Relaxed crystal structures

La2I5 (P21/m), relaxed in r2SCAN+rVV10:
{"group": "P2_1/m", "cell": {"a": 8.664, "b": 4.431, "c": 14.589, "beta": 90.15}, "sites": [["La", "2e", 0.0797, 0.25, 0.3416], ["La", "2e", 0.5867, 0.25, 0.8415], ["I", "2e", 0.1424, 0.25, 0.1193], ["I", "2e", 0.1632, 0.25, 0.7264], ["I", "2e", 0.4535, 0.25, 0.321], ["I", "2e", 0.6498, 0.25, 0.0711], ["I", "2e", 0.8053, 0.25, 0.5085]]}

LaNI (C2/m), relaxed in r2SCAN+rVV10:
{"group": "C2/m", "cell": {"a": 7.642, "b": 3.951, "c": 10.572, "beta": 92.89}, "sites": [["La", "4i", 0.1459, 0, 0.1255], ["N", "4i", 0.4172, 0, 0.0256], ["I", "4i", 0.8335, 0, 0.3364]]}

LaNI (C2/m), relaxed in r2SCAN+rVV10:
{"group": "C2/m", "cell": {"a": 6.651, "b": 4.8, "c": 10.4, "beta": 92.36}, "sites": [["La", "4i", 0.3021, 0, 0.1314], ["N", "4g", 0, 0.1574, 0], ["I", "4i", 0.7054, 0, 0.337]]}

LaNbN2I2 (I4mm), relaxed in r2SCAN+rVV10:
{"group": "I4mm", "cell": {"a": 3.986, "c": 19.272}, "sites": [["La", "2a", 0, 0, 0.419], ["Nb", "2a", 0, 0, 0.019], ["N", "4b", 0, 0.5, -0.0098], ["I", "2a", 0, 0, 0.8187], ["I", "2a", 0, 0, 0.1558]]}
